Relaxed structures: Fdd2 Sr3P4(110) on F-43m GaAs(100)

1 cell of Sr3P4(110) on 4 of GaAs(100), with [001] along [001]; the film is strained by +0.6% and −3.2% in the plane and +1.0% along its normal. The learned potential PET-MAD placed the film on the substrate, for up to three pairs of terminations. DFT then relaxed up to 6 Å on each side of the interface, with the rest of the substrate held and the rest of the film rigid, and the same atoms of each slab alone.

The interface (32 As, 32 Ga, 32 P and 24 Sr atoms), relaxed in r2SCAN+rVV10:
120
Lattice="3.9949 3.9949 0 -7.9899 7.9899 0 0 0 57.6" pbc="T T F"
Ga 0.001 -0.001 6.865
Ga -3.994 3.994 6.865
As -0.006 2.286 6.96
As -0.003 5.702 6.96
As -4.001 6.281 6.96
As -3.998 9.697 6.96
Ga 1.994 1.995 8.468
Ga -2.001 5.99 8.468
Ga 1.993 5.991 8.467
Ga -2.002 9.986 8.467
As -2 3.992 9.915
As 1.999 3.991 9.914
As -5.995 7.987 9.915
As -1.996 7.986 9.914
Ga 0 0 11.323
Ga -3.995 3.995 11.323
Ga 0 3.995 11.323
Ga -3.995 7.99 11.323
As 0 1.997 12.735
As -3.995 5.992 12.735
As 0 5.992 12.735
As -3.995 9.987 12.735
Ga -1.998 1.998 14.148
Ga 1.997 1.998 14.148
Ga -5.992 5.992 14.148
Ga -1.998 5.992 14.148
As -1.998 3.995 15.56
As 1.997 3.995 15.56
As -5.992 7.99 15.56
As -1.998 7.99 15.56
Ga 0 0 16.973
Ga -3.995 3.995 16.973
Ga 0 3.995 16.973
Ga -3.995 7.99 16.973
As 0 1.997 18.385
As -3.995 5.992 18.385
As 0 5.992 18.385
As -3.995 9.987 18.385
Ga -1.998 1.998 19.797
Ga 1.998 1.997 19.797
Ga -5.992 5.992 19.797
Ga -1.998 5.992 19.797
As -1.998 3.995 21.21
As 1.997 3.995 21.21
As -5.992 7.99 21.21
As -1.998 7.99 21.21
Ga -3.989 4.014 22.634
Ga -0.012 4.011 22.606
Ga -4.005 7.991 22.618
Ga -3.979 11.968 22.63
As 0.034 2.012 23.992
As -0.063 6.005 24.027
As -4.01 6.018 24.056
As -3.919 9.957 24.05
Ga 1.988 5.946 25.329
Ga -5.935 10.01 25.401
Ga -2.049 6.077 25.513
Ga -1.951 9.938 25.564
As -2.361 3.972 26.73
As 2.22 4.027 26.838
As -6.17 8.016 26.837
As -1.836 7.981 27.241
Ga -0.087 3.756 27.269
Ga -4.117 8.308 28.018
P 0.196 3.094 29.41
Sr -2.102 5.322 29.449
Sr -7.698 8.139 29.417
P -4.698 9.314 30.239
P -4.487 7.144 30.497
P -1.419 2.398 30.739
Sr -2.03 8.851 31.551
Sr 1.001 4.085 31.843
P -3.398 6.286 32.312
P -1.175 6.16 32.351
P -0.394 1.395 32.498
Sr -5.519 8.474 33.282
Sr -2.506 3.541 33.391
P 0.388 2.537 34.268
P -3.001 9.911 34.424
Sr 2.897 4.083 35.189
Sr -2.082 7.045 35.21
P -3.474 4.396 36.156
P 0.763 6.179 36.186
P -4.203 9.149 36.154
Sr -0.712 3.669 37.071
Sr -5.701 6.667 37.067
P 0.033 0.9 37.969
P 1.822 5.126 37.955
P -3.187 8.146 37.984
Sr -0.29 7.258 38.946
Sr -5.303 10.273 38.921
P -2.438 9.379 39.676
P -1.775 4.699 40.023
Sr -0.857 1.824 40.778
Sr -3.867 6.853 40.756
P 1.747 3.17 41.723
P -2.977 3.929 41.722
P -6.001 8.948 41.753
Sr -0.481 5.441 42.634
Sr -3.482 10.434 42.638
P -2.737 7.664 43.536
P -4.942 7.896 43.523
P -1.962 2.925 43.552
Sr 0.935 2.037 44.513
Sr -4.078 5.052 44.489
P -1.212 4.158 45.244
P 3.422 3.529 45.54
Sr 1.349 5.645 46.332
Sr -3.665 8.657 46.319
P 2.198 2.728 47.224
P -4.98 6 47.344
P -0.818 7.766 47.347
Sr -2.17 5.15 47.977
Sr -7.347 8.244 48.225
P -4.863 9.632 49.076
P -1.609 2.49 49.154
P 0.187 6.84 49.227
Sr -2.014 8.971 49.928
Sr 1.162 3.852 49.996
P -4.135 10.83 50.757

The strained slab of Fdd2 Sr3P4(110) alone (32 P and 24 Sr atoms), relaxed in r2SCAN+rVV10:
56
Lattice="3.9949 3.9949 0 -7.9899 7.9899 0 0 0 35.84" pbc="T T F"
P -0.329 3.074 7.013
Sr -7.325 8.35 7.744
Sr -2.197 5.151 7.826
P -4.339 7.366 8.541
P -4.697 9.567 8.589
P -1.528 2.305 8.668
Sr 1.059 3.825 9.554
Sr -2.044 9.015 9.787
P -1.188 6.215 10.39
P -3.417 6.368 10.415
P -0.469 1.399 10.528
Sr -2.502 3.515 11.442
Sr -5.537 8.553 11.427
P 0.358 2.617 12.245
P -3.013 9.967 12.542
Sr 2.866 4.125 13.258
Sr -2.113 7.086 13.279
P -3.505 4.438 14.225
P -4.233 9.191 14.223
P 0.732 6.221 14.255
Sr -0.743 3.711 15.14
Sr -5.732 6.709 15.136
P 0.002 0.942 16.037
P 1.792 5.168 16.024
P -3.218 8.188 16.053
Sr -0.321 7.3 17.015
Sr -5.334 10.315 16.99
P -2.469 9.42 17.745
P -1.805 4.741 18.093
Sr -0.887 1.866 18.846
Sr -3.898 6.895 18.825
P 1.716 3.212 19.792
P -3.008 3.971 19.791
P -6.032 8.99 19.822
Sr -0.512 5.483 20.703
Sr -3.513 10.476 20.707
P -1.992 2.967 21.621
P -2.768 7.706 21.605
P -4.973 7.937 21.591
Sr 0.905 2.079 22.582
Sr -4.108 5.094 22.558
P -1.243 4.2 23.313
P 3.391 3.571 23.609
Sr 1.318 5.687 24.401
Sr -3.696 8.699 24.388
P 2.168 2.769 25.293
P -5.01 6.042 25.413
P -0.849 7.808 25.416
Sr -2.2 5.192 26.046
Sr -7.377 8.286 26.294
P -4.894 9.674 27.145
P -1.64 2.532 27.223
P 0.156 6.881 27.296
Sr -2.045 9.013 27.997
Sr 1.132 3.894 28.065
P -4.166 10.872 28.826

The interface (32 As, 32 Ga, 32 P and 24 Sr atoms), relaxed in r2SCAN+rVV10:
120
Lattice="3.9949 3.9949 0 -7.9899 7.9899 0 0 0 60.48" pbc="T T F"
As 0.002 5.972 7.749
As -3.993 9.967 7.749
Ga -1.498 5.989 9.534
Ga 1.494 5.989 9.541
Ga -5.493 9.984 9.534
Ga -2.501 9.984 9.541
As -1.999 3.994 10.86
As 1.998 3.991 10.862
As -5.993 7.989 10.86
As -1.997 7.986 10.862
Ga 0 0.022 12.294
Ga -3.995 4.017 12.294
Ga -0.001 3.974 12.293
Ga -3.996 7.969 12.293
As 0 1.997 13.708
As -3.995 5.992 13.708
As 0 5.992 13.708
As -3.995 9.987 13.708
Ga -1.998 1.998 15.121
Ga 1.997 1.998 15.121
Ga -5.992 5.992 15.121
Ga -1.998 5.992 15.121
As -1.998 3.995 16.533
As 1.997 3.995 16.533
As -5.992 7.99 16.533
As -1.998 7.99 16.533
Ga 0 0 17.946
Ga -3.995 3.995 17.946
Ga 0 3.995 17.946
Ga -3.995 7.99 17.946
As 0 1.997 19.358
As -3.995 5.992 19.358
As 0 5.992 19.358
As -3.995 9.987 19.358
Ga -1.998 1.998 20.77
Ga 1.998 1.997 20.77
Ga -5.992 5.992 20.77
Ga -1.998 5.992 20.77
As -1.998 3.995 22.183
As 1.997 3.995 22.183
As -5.992 7.99 22.183
As -1.998 7.99 22.183
Ga 0 0 23.595
Ga -3.995 3.995 23.595
Ga 0 3.995 23.595
Ga -3.995 7.99 23.595
As -0.05 2.011 24.995
As -3.949 5.964 24.978
As -0.041 5.998 25.033
As -3.958 9.997 25.014
Ga 1.968 2.016 26.345
Ga -5.896 5.935 26.4
Ga 1.951 6.03 26.44
Ga -2.035 5.982 26.49
As -5.783 8.004 27.716
As 1.962 4.015 27.794
As -2.076 7.963 27.919
As -2.023 3.968 27.977
Ga -7.831 7.958 28.927
Ga -4.014 9.304 29.053
Ga 0.022 3.78 29.339
Ga -0.071 7.912 29.376
As 0.514 1.704 30.637
As -5.044 5.872 30.551
P 0.281 5.831 30.731
Sr -2.468 7.12 31.53
Sr 2.365 3.894 31.702
P -0.653 4.811 32.564
P -3.482 9.831 32.756
P -5.165 5.582 32.852
Sr -6.082 8.386 33.324
Sr -2.955 3.216 33.397
P -1.548 5.834 34.351
P -0.816 1.016 34.468
P -4.564 10.785 34.49
Sr 0.562 3.695 35.383
Sr -2.45 8.654 35.451
P -0.296 6.563 36.06
P -4.975 7.188 36.459
Sr -2.817 5.107 37.198
Sr -7.846 8.118 37.219
P 1.49 2.731 38.165
P -0.722 2.973 38.195
P -5.741 5.997 38.164
Sr 0.764 5.493 39.08
Sr -4.229 8.494 39.076
P -1.774 4.033 39.964
P -2.006 6.238 39.978
P -6.745 7.013 39.993
Sr -4.618 4.897 40.93
Sr 0.357 1.92 40.955
P -5.512 7.762 41.685
P 1.793 4.43 42.033
Sr -1.082 5.348 42.786
Sr -4.043 10.328 42.765
P 1.023 3.228 43.731
P -3.73 3.957 43.732
P -1.947 8.194 43.762
Sr -1.459 1.729 44.644
Sr -4.457 6.718 44.648
P -7.226 7.463 45.545
P -3 9.253 45.532
P 0.019 4.243 45.561
Sr -0.868 7.141 46.522
Sr -5.843 10.117 46.498
P 1.252 4.993 47.253
P -3.371 5.632 47.549
Sr -1.256 3.559 48.341
Sr -6.233 6.535 48.328
P -4.173 4.409 49.233
P 0.866 1.392 49.356
P -4.895 9.215 49.353
Sr 2.244 4.035 49.986
Sr -2.652 6.848 50.234
P -5.259 5.337 51.086
P -0.061 2.397 51.237
P -0.416 4.596 51.163
Sr -5.92 8.186 51.937
Sr -3.049 3.373 52.005
P -4.061 6.065 52.766
